Relaxed structures from a DFT study of Cr on W's site at the 1/2⟨111⟩ screw dislocation in W (Im-3m)

They can include metastable forms and reference structures, such as a clean host or a free molecule. Learned potentials proposed many of the starting structures, and made any amorphous part.

The defect in the dipole's cell (CrW692), relaxed in PBEsol with the first 510 atoms held:
693
Lattice="27.0911 -24.573 1.3645 27.0911 24.573 -1.3645 0 0 8.1959" pbc="T T T"
W 27.739 21.22 -1.048
W 14.846 12.286 -0.56
W 38.057 12.286 -0.622
W 18.725 10.058 -0.394
W 34.188 10.056 -0.444
W 18.725 14.513 -0.394
W 34.188 14.516 -0.444
W 18.73 5.598 -0.292
W 22.596 7.825 -0.271
W 30.321 7.82 -0.297
W 26.46 10.053 -0.285
W 22.595 12.285 -0.315
W 30.324 12.285 -0.341
W 26.46 14.517 -0.285
W 22.596 16.746 -0.27
W 30.321 16.75 -0.297
W 30.312 3.35 -0.165
W 26.457 5.587 -0.202
W 26.457 18.983 -0.201
W 30.312 21.222 -0.164
W 18.73 1.13 -0.056
W 9.648 3.382 -0.082
W 22.593 3.359 -0.137
W 44.512 5.593 -0.102
W 26.447 1.117 -0.048
W 26.448 23.455 -0.047
W 40.648 3.377 0.072
W 9.663 7.834 0.073
W 34.16 -3.37 0.227
W 14.889 -1.138 0.218
W 38.027 -1.144 0.23
W 40.638 7.83 0.151
W 47.11 -3.366 0.29
W 13.558 5.616 0.33
W 13.552 10.061 0.293
W 4.501 -1.111 0.377
W 43.255 -1.134 0.372
W 50.966 -1.122 0.412
W 36.764 5.599 0.416
W 36.767 10.057 0.356
W 36.767 14.515 0.355
W 14.84 -5.6 0.491
W 8.349 1.134 0.536
W 47.103 1.11 0.531
W 17.436 7.83 0.506
W 32.897 7.823 0.546
W 17.432 12.285 0.46
W 32.9 12.285 0.502
W 32.897 16.749 0.546
W 38.052 -10.062 0.614
W 38.046 -5.617 0.577
W 4.494 3.365 0.618
W 21.306 10.056 0.584
W 29.036 10.053 0.603
W 25.172 12.285 0.616
W 21.306 14.514 0.584
W 29.035 14.518 0.603
W 13.577 1.143 0.677
W 36.715 1.137 0.689
W 17.444 3.369 0.681
W 32.885 3.353 0.693
W 21.307 5.595 0.679
W 29.031 5.586 0.688
W 25.172 7.822 0.658
W 25.172 16.748 0.659
W 21.307 18.976 0.68
W 29.031 18.985 0.689
W 10.966 -7.831 0.756
W 41.941 -7.835 0.835
W 10.956 -3.378 0.835
W 25.167 3.355 0.781
W 43.236 3.365 0.773
W 25.166 21.217 0.783
W 21.302 1.125 0.865
W 29.02 1.113 0.852
W 8.365 5.604 0.854
W 43.219 7.826 0.924
W 7.092 -5.594 1.009
W 41.956 -3.383 0.989
W 17.446 -1.116 1.026
W 32.874 -1.131 0.963
W 45.821 -5.601 1.074
W 39.346 1.143 1.141
W 12.257 3.415 1.137
W 39.347 5.603 1.138
W 12.257 7.837 1.137
W 39.348 10.059 1.138
W 32.874 -18.973 1.198
W 49.684 -3.36 1.23
W 7.067 -1.116 1.246
W 36.739 -3.383 1.285
W 45.821 -1.131 1.311
W 16.141 10.059 1.327
W 35.477 12.286 1.317
W 16.141 14.512 1.328
W 36.754 -7.834 1.438
W 13.556 -3.378 1.437
W 3.211 1.126 1.408
W 49.675 1.114 1.422
W 16.149 5.603 1.419
W 35.477 7.826 1.351
W 35.476 16.746 1.351
W 13.547 -12.287 1.528
W 36.758 -12.287 1.467
W 13.547 -7.831 1.515
W 35.459 3.365 1.501
W 20.017 7.828 1.501
W 23.884 10.054 1.53
W 31.611 10.053 1.461
W 20.015 12.285 1.454
W 27.748 12.285 1.518
W 23.884 14.516 1.531
W 31.611 14.518 1.461
W 20.017 16.743 1.502
W 10.935 1.141 1.594
W 41.98 1.137 1.584
W 7.069 3.37 1.591
W 45.81 3.354 1.582
W 23.882 5.591 1.617
W 31.605 5.588 1.551
W 27.747 7.82 1.56
W 27.747 16.75 1.561
W 23.882 18.98 1.618
W 31.605 18.983 1.552
W 40.643 -10.062 1.658
W 40.648 -5.617 1.696
W 16.163 1.133 1.737
W 31.592 1.111 1.744
W 20.019 3.365 1.655
W 27.739 3.351 1.683
W 27.739 21.22 1.684
W 9.673 -5.6 1.781
W 23.876 1.121 1.778
W 27.728 -23.452 1.859
W 44.527 -7.831 1.871
W 35.441 -1.134 1.903
W 10.956 5.617 1.943
W 41.931 5.599 1.859
W 41.928 10.058 1.919
W 23.865 -21.221 1.955
W 44.535 -3.37 2.048
W 40.669 -1.142 2.046
W 5.793 -3.355 2.058
W 16.145 -3.365 2.138
W 9.624 -1.138 2.056
W 38.057 7.83 2.124
W 38.057 12.286 2.11
W 35.455 -5.603 2.22
W 1.929 -1.114 2.218
W 48.393 -1.127 2.232
W 38.048 3.378 2.202
W 14.85 7.834 2.201
W 14.846 12.286 2.172
W 35.463 -14.513 2.311
W 5.783 1.13 2.329
W 52.247 1.117 2.321
W 18.725 10.058 2.338
W 34.188 10.056 2.288
W 18.725 14.513 2.338
W 34.188 14.516 2.288
W 44.537 1.116 2.394
W 14.865 3.382 2.354
W 48.383 3.351 2.439
W 18.73 5.598 2.44
W 34.182 5.592 2.377
W 30.321 7.82 2.435
W 26.46 10.053 2.447
W 22.595 12.285 2.417
W 30.324 12.285 2.391
W 26.46 14.517 2.447
W 30.321 16.75 2.435
W 39.348 -12.287 2.501
W 12.256 -10.059 2.502
W 39.347 -7.838 2.502
W 12.257 -5.603 2.502
W 39.347 -3.416 2.502
W 12.258 -1.144 2.499
W 26.457 5.587 2.53
W 22.596 7.825 2.461
W 22.596 16.746 2.462
W 26.457 18.983 2.531
W 34.158 1.115 2.613
W 9.648 3.382 2.65
W 22.593 3.359 2.595
W 30.312 3.35 2.567
W 44.512 5.593 2.63
W 30.312 21.222 2.568
W 18.73 1.13 2.676
W 26.447 1.117 2.684
W 26.448 23.455 2.685
W 43.239 -5.604 2.786
W 40.648 3.377 2.804
W 9.663 7.834 2.805
W 26.437 -21.217 2.856
W 8.368 -3.366 2.867
W 40.638 7.83 2.883
W 34.16 -3.37 2.959
W 47.11 -3.366 3.022
W 14.889 -1.138 2.95
W 38.027 -1.144 2.962
W 13.552 10.061 3.025
W 34.168 -16.743 3.132
W 4.501 -1.111 3.109
W 43.255 -1.134 3.104
W 50.966 -1.122 3.144
W 13.558 5.616 3.062
W 36.764 5.599 3.148
W 36.767 10.057 3.088
W 36.767 14.515 3.087
W 14.84 -5.6 3.223
W 17.436 7.83 3.238
W 17.432 12.285 3.192
W 32.9 12.285 3.234
W 38.052 -14.512 3.345
W 38.052 -10.062 3.346
W 38.046 -5.617 3.309
W 8.349 1.134 3.268
W 47.103 1.11 3.263
W 32.897 7.823 3.278
W 21.306 10.056 3.316
W 29.036 10.053 3.335
W 25.172 12.285 3.348
W 21.306 14.514 3.316
W 29.035 14.518 3.335
W 32.897 16.749 3.278
W 13.577 1.143 3.409
W 36.715 1.138 3.421
W 4.494 3.365 3.35
W 17.444 3.369 3.413
W 32.885 3.353 3.425
W 21.307 5.595 3.411
W 29.031 5.586 3.42
W 25.172 7.822 3.39
W 25.172 16.748 3.391
W 21.307 18.976 3.412
W 29.031 18.985 3.421
W 10.966 -7.831 3.488
W 25.167 3.355 3.513
W 43.236 3.365 3.505
W 25.166 21.217 3.515
W 41.941 -7.835 3.567
W 10.956 -3.378 3.567
W 21.302 1.125 3.597
W 29.02 1.113 3.584
W 8.365 5.604 3.586
W 7.092 -5.594 3.741
W 41.956 -3.383 3.721
W 32.874 -1.131 3.695
W 43.219 7.826 3.656
W 29.011 -21.213 3.774
W 45.821 -5.601 3.806
W 17.446 -1.116 3.758
W 32.874 -18.973 3.93
W 39.346 1.143 3.873
W 12.257 3.415 3.869
W 39.347 5.603 3.87
W 12.257 7.837 3.869
W 39.348 10.059 3.87
W 36.739 -3.383 4.017
W 49.684 -3.36 3.962
W 7.067 -1.116 3.978
W 45.821 -1.131 4.042
W 35.477 12.286 4.049
W 3.211 1.126 4.14
W 35.477 7.826 4.083
W 16.141 10.059 4.059
W 16.141 14.512 4.06
W 35.476 16.746 4.083
W 36.758 -12.287 4.199
W 13.547 -7.831 4.247
W 36.754 -7.834 4.17
W 13.556 -3.378 4.169
W 49.675 1.114 4.154
W 35.459 3.365 4.233
W 16.149 5.603 4.151
W 20.017 7.828 4.233
W 31.611 10.053 4.193
W 20.015 12.285 4.186
W 31.611 14.518 4.193
W 20.017 16.743 4.234
W 13.547 -12.287 4.26
W 10.935 1.141 4.326
W 41.98 1.137 4.316
W 7.069 3.37 4.323
W 45.811 3.354 4.314
W 23.882 5.591 4.349
W 31.605 5.588 4.283
W 27.747 7.82 4.292
W 23.884 10.054 4.262
W 27.748 12.285 4.25
W 23.884 14.516 4.263
W 27.747 16.75 4.293
W 31.605 18.983 4.283
W 40.643 -10.062 4.39
W 40.648 -5.617 4.428
W 20.019 3.365 4.387
W 27.739 3.351 4.415
W 23.882 18.98 4.35
W 27.739 21.22 4.416
W 9.673 -5.6 4.513
W 16.163 1.133 4.469
W 23.876 1.121 4.51
W 31.592 1.111 4.475
W 27.728 -23.452 4.591
W 44.527 -7.831 4.603
W 35.441 -1.134 4.635
W 41.931 5.599 4.591
W 23.865 -21.221 4.687
W 10.956 5.617 4.675
W 41.928 10.058 4.651
W 5.793 -3.355 4.79
W 44.535 -3.37 4.78
W 9.624 -1.138 4.788
W 40.669 -1.142 4.778
W 38.057 12.286 4.842
W 16.145 -3.365 4.87
W 38.048 3.378 4.934
W 14.85 7.834 4.933
W 38.057 7.83 4.856
W 14.846 12.286 4.904
W 35.463 -14.513 5.043
W 35.455 -5.603 4.952
W 1.929 -1.114 4.95
W 48.393 -1.127 4.964
W 34.188 10.056 5.02
W 34.188 14.516 5.02
W 5.783 1.13 5.061
W 44.537 1.116 5.126
W 52.247 1.117 5.053
W 14.865 3.382 5.086
W 34.182 5.592 5.109
W 18.725 10.058 5.07
W 22.595 12.285 5.149
W 30.324 12.285 5.123
W 18.725 14.513 5.07
W 39.348 -12.287 5.233
W 12.256 -10.059 5.234
W 39.347 -7.838 5.234
W 12.257 -5.603 5.234
W 39.347 -3.416 5.234
W 12.258 -1.144 5.231
W 48.383 3.351 5.171
W 18.73 5.598 5.172
W 22.596 7.825 5.193
W 30.321 7.82 5.167
W 26.46 10.053 5.179
W 26.46 14.517 5.179
W 22.596 16.746 5.194
W 30.321 16.75 5.167
W 34.158 1.115 5.345
W 22.593 3.359 5.327
W 30.312 3.35 5.299
W 26.457 5.587 5.262
W 26.457 18.983 5.263
W 30.312 21.222 5.3
W 18.73 1.13 5.408
W 26.447 1.117 5.416
W 9.648 3.382 5.382
W 44.512 5.593 5.362
W 26.448 23.455 5.417
W 43.239 -5.604 5.518
W 40.648 3.377 5.536
W 9.663 7.834 5.537
W 26.437 -21.217 5.588
W 8.368 -3.366 5.599
W 40.638 7.83 5.615
W 34.16 -3.37 5.691
W 14.889 -1.138 5.682
W 38.027 -1.144 5.694
W 47.11 -3.366 5.754
W 4.501 -1.111 5.841
W 43.255 -1.134 5.836
W 13.558 5.616 5.794
W 13.552 10.061 5.757
W 36.767 10.057 5.819
W 36.767 14.515 5.819
W 34.168 -16.743 5.864
W 50.966 -1.122 5.876
W 36.764 5.599 5.88
W 17.432 12.285 5.924
W 14.84 -5.6 5.955
W 38.046 -5.617 6.041
W 8.349 1.134 6
W 47.103 1.11 5.995
W 17.436 7.83 5.97
W 32.897 7.823 6.01
W 21.306 10.056 6.048
W 32.9 12.285 5.966
W 21.306 14.514 6.048
W 32.897 16.749 6.01
W 38.052 -14.512 6.077
W 38.052 -10.062 6.078
W 13.577 1.143 6.141
W 4.494 3.365 6.082
W 17.444 3.369 6.145
W 21.307 5.595 6.143
W 25.172 7.822 6.122
W 29.036 10.053 6.067
W 25.172 12.285 6.08
W 29.035 14.518 6.067
W 25.172 16.748 6.123
W 21.307 18.976 6.144
W 10.966 -7.831 6.22
W 36.715 1.138 6.153
W 25.167 3.355 6.245
W 32.885 3.353 6.157
W 43.236 3.365 6.237
W 29.031 5.586 6.152
W 29.031 18.985 6.153
W 25.166 21.217 6.247
W 41.941 -7.835 6.299
W 10.956 -3.378 6.299
W 21.302 1.125 6.329
W 29.02 1.113 6.316
W 8.365 5.604 6.318
W 32.874 -1.131 6.427
W 43.219 7.826 6.388
W 29.011 -21.213 6.506
W 7.092 -5.594 6.473
W 45.821 -5.601 6.538
W 41.956 -3.383 6.453
W 17.446 -1.116 6.49
W 39.346 1.143 6.604
W 12.257 3.415 6.601
W 39.347 5.603 6.602
W 12.257 7.837 6.601
W 39.348 10.059 6.602
W 32.874 -18.973 6.662
W 36.739 -3.383 6.749
W 49.684 -3.36 6.693
W 7.067 -1.116 6.71
W 45.821 -1.131 6.774
W 35.477 7.826 6.815
W 16.141 10.059 6.791
W 35.477 12.286 6.781
W 16.141 14.512 6.792
W 35.476 16.746 6.815
W 36.758 -12.287 6.931
W 36.754 -7.834 6.902
W 13.556 -3.378 6.901
W 3.211 1.126 6.872
W 49.675 1.114 6.886
W 16.149 5.603 6.883
W 31.611 10.053 6.925
W 20.015 12.285 6.918
W 31.611 14.518 6.926
W 13.547 -12.287 6.992
W 13.547 -7.831 6.979
W 41.98 1.137 7.048
W 35.459 3.365 6.965
W 45.81 3.354 7.046
W 31.605 5.588 7.015
W 20.017 7.828 6.965
W 27.747 7.82 7.024
W 23.884 10.054 6.994
W 27.748 12.285 6.982
W 23.884 14.516 6.995
W 20.017 16.743 6.966
W 27.747 16.75 7.025
W 31.605 18.983 7.016
W 40.643 -10.062 7.122
W 10.935 1.141 7.058
W 7.069 3.37 7.055
W 20.019 3.365 7.119
W 27.739 3.351 7.147
W 23.882 5.591 7.081
W 23.882 18.98 7.082
W 9.673 -5.6 7.245
W 40.648 -5.617 7.16
W 16.163 1.133 7.201
W 23.876 1.121 7.242
W 31.592 1.111 7.208
W 27.728 -23.452 7.323
W 44.527 -7.831 7.335
W 41.931 5.599 7.323
W 23.865 -21.221 7.419
W 35.441 -1.134 7.367
W 10.956 5.617 7.407
W 41.928 10.058 7.383
W 5.793 -3.355 7.522
W 44.535 -3.37 7.512
W 9.624 -1.138 7.52
W 40.669 -1.142 7.51
W 16.145 -3.365 7.602
W 38.057 7.83 7.588
W 35.455 -5.603 7.684
W 1.929 -1.114 7.682
W 48.393 -1.127 7.696
W 38.048 3.378 7.666
W 14.85 7.834 7.665
W 35.463 -14.513 7.775
W 5.783 1.13 7.793
W 52.247 1.117 7.785
W 14.865 3.382 7.819
W 34.182 5.592 7.841
W 44.537 1.116 7.858
W 48.383 3.351 7.903
W 39.348 -12.287 7.966
W 12.256 -10.059 7.966
W 39.347 -7.838 7.966
W 12.257 -5.603 7.966
W 39.347 -3.416 7.966
W 12.258 -1.144 7.963
W 34.158 1.115 8.077
W 43.239 -5.604 8.25
W 26.437 -21.217 8.32
W 8.368 -3.366 8.331
W 34.168 -16.743 8.596
W 38.052 -14.512 8.809
W 29.011 -21.213 9.238
W 18.72 -3.355 0.215
W 47.091 5.591 0.723
W 29.009 -3.362 1.044
W 25.157 -1.12 0.955
W 25.147 -18.982 1.108
W 25.147 -5.599 1.109
W 21.294 -3.354 1.072
W 21.285 -16.748 1.204
W 29.007 -16.744 1.177
W 25.144 -14.506 1.192
W 21.289 -12.28 1.248
W 29 -12.28 1.222
Cr 25.141 -10.054 1.192
W 21.293 -7.827 1.204
W 28.999 -7.831 1.178
W 32.872 -5.6 1.199
W 32.877 -14.513 1.301
W 32.876 -10.059 1.301
W 17.423 -5.593 1.262
W 17.418 -14.515 1.351
W 17.42 -10.056 1.35
W 20.013 -1.113 1.896
W 27.728 -1.123 1.861
W 27.721 -18.979 2.021
W 27.718 -5.598 2.021
W 23.866 -3.357 1.955
W 31.584 -3.367 1.984
W 23.858 -16.746 2.078
W 31.586 -16.743 2.137
W 27.716 -14.51 2.108
W 23.87 -12.261 2.112
W 27.691 -10.055 2.099
W 23.872 -7.847 2.071
W 31.583 -7.83 2.138
W 20.002 -5.592 2.087
W 19.996 -14.515 2.177
W 31.585 -12.285 2.185
W 20 -10.054 2.177
W 16.129 -12.286 2.321
W 35.462 -10.06 2.312
W 16.13 -7.827 2.288
W 22.585 -1.116 2.787
W 30.302 -1.127 2.774
W 22.578 -5.595 2.949
W 18.721 -3.355 2.947
W 26.437 -3.359 2.857
W 22.574 -18.984 2.951
W 30.296 -18.975 2.96
W 26.432 -16.745 2.98
W 22.573 -14.511 3.035
W 26.424 -12.273 3.017
W 22.582 -10.053 3.029
W 26.424 -7.836 2.973
W 30.294 -5.599 2.96
W 18.708 -16.748 3.093
W 30.295 -14.512 3.055
W 18.708 -12.285 3.137
W 30.289 -10.057 3.053
W 18.71 -7.824 3.093
W 34.167 -7.831 3.134
W 34.17 -12.286 3.179
W 14.839 -10.058 3.283
W 47.091 5.591 3.455
W 25.157 -1.12 3.687
W 25.147 -18.982 3.84
W 25.147 -5.595 3.839
W 21.294 -3.355 3.803
W 29.009 -3.362 3.776
W 21.285 -16.747 3.936
W 29.007 -16.744 3.909
W 25.143 -14.51 3.923
W 25.144 -10.054 3.901
W 21.288 -7.824 3.935
W 29.003 -7.829 3.908
W 32.872 -5.6 3.931
W 32.877 -14.513 4.033
W 21.286 -12.283 3.979
W 29.004 -12.282 3.953
W 32.875 -10.059 4.033
W 17.423 -5.593 3.994
W 17.418 -14.516 4.083
W 17.419 -10.056 4.083
W 20.013 -1.113 4.628
W 27.728 -1.124 4.593
W 23.866 -3.356 4.687
W 31.584 -3.367 4.716
W 27.721 -18.978 4.753
W 23.858 -16.747 4.81
W 27.716 -14.51 4.84
W 27.711 -10.055 4.837
W 23.861 -7.828 4.808
W 20.002 -5.591 4.819
W 27.718 -5.598 4.753
W 31.585 -16.742 4.869
W 19.996 -14.516 4.91
W 23.86 -12.278 4.85
W 31.586 -12.285 4.917
W 20 -10.054 4.91
W 31.583 -7.83 4.87
W 35.462 -10.06 5.044
W 16.13 -7.827 5.02
W 16.129 -12.286 5.054
W 22.585 -1.116 5.519
W 30.302 -1.127 5.506
W 26.437 -3.359 5.59
W 22.574 -18.984 5.682
W 30.296 -18.975 5.692
W 26.432 -16.745 5.712
W 26.428 -7.83 5.716
W 22.576 -5.592 5.683
W 30.294 -5.598 5.692
W 18.721 -3.355 5.678
W 18.708 -16.748 5.825
W 22.572 -14.512 5.769
W 30.295 -14.512 5.787
W 26.427 -12.278 5.759
W 22.577 -10.053 5.771
W 30.291 -10.057 5.787
W 18.71 -7.824 5.825
W 18.708 -12.285 5.869
W 34.17 -12.286 5.911
W 34.166 -7.831 5.865
W 14.839 -10.058 6.015
W 47.091 5.59 6.187
W 25.157 -1.12 6.419
W 21.294 -3.354 6.535
W 29.009 -3.363 6.508
W 25.147 -18.982 6.572
W 29.006 -16.742 6.642
W 29.002 -7.829 6.643
W 25.147 -5.595 6.574
W 21.285 -16.748 6.668
W 25.144 -14.51 6.658
W 21.286 -12.282 6.714
W 29.003 -12.283 6.688
W 25.144 -10.054 6.679
W 21.288 -7.824 6.669
W 17.423 -5.593 6.727
W 32.872 -5.6 6.663
W 17.418 -14.516 6.815
W 32.877 -14.513 6.765
W 17.421 -10.056 6.815
W 32.876 -10.059 6.765
W 27.728 -1.123 7.325
W 23.866 -3.356 7.42
W 31.584 -3.367 7.448
W 20.013 -1.113 7.36
W 27.721 -18.979 7.485
W 23.858 -16.747 7.543
W 23.864 -7.833 7.55
W 27.718 -5.598 7.487
W 31.585 -16.743 7.601
W 19.996 -14.516 7.642
W 27.715 -14.509 7.574
W 23.863 -12.272 7.592
W 31.586 -12.285 7.649
W 20.003 -10.054 7.644
W 27.705 -10.055 7.58
W 31.583 -7.83 7.602
W 20.002 -5.591 7.552
W 16.129 -12.286 7.786
W 35.462 -10.06 7.776
W 16.13 -7.827 7.752
W 30.302 -1.127 8.238
W 26.436 -3.36 8.322
W 22.585 -1.116 8.251
W 22.574 -18.984 8.415
W 30.296 -18.975 8.424
W 26.431 -16.744 8.445
W 22.577 -5.592 8.415
W 30.293 -5.599 8.424
W 22.572 -14.512 8.501
W 30.294 -14.512 8.519
W 26.417 -12.26 8.497
W 22.599 -10.053 8.508
W 30.291 -10.057 8.519
W 26.418 -7.847 8.454
W 18.708 -16.748 8.557
W 18.709 -12.285 8.601
W 34.17 -12.286 8.643
W 18.711 -7.824 8.557
W 34.166 -7.831 8.597
W 14.839 -10.058 8.747
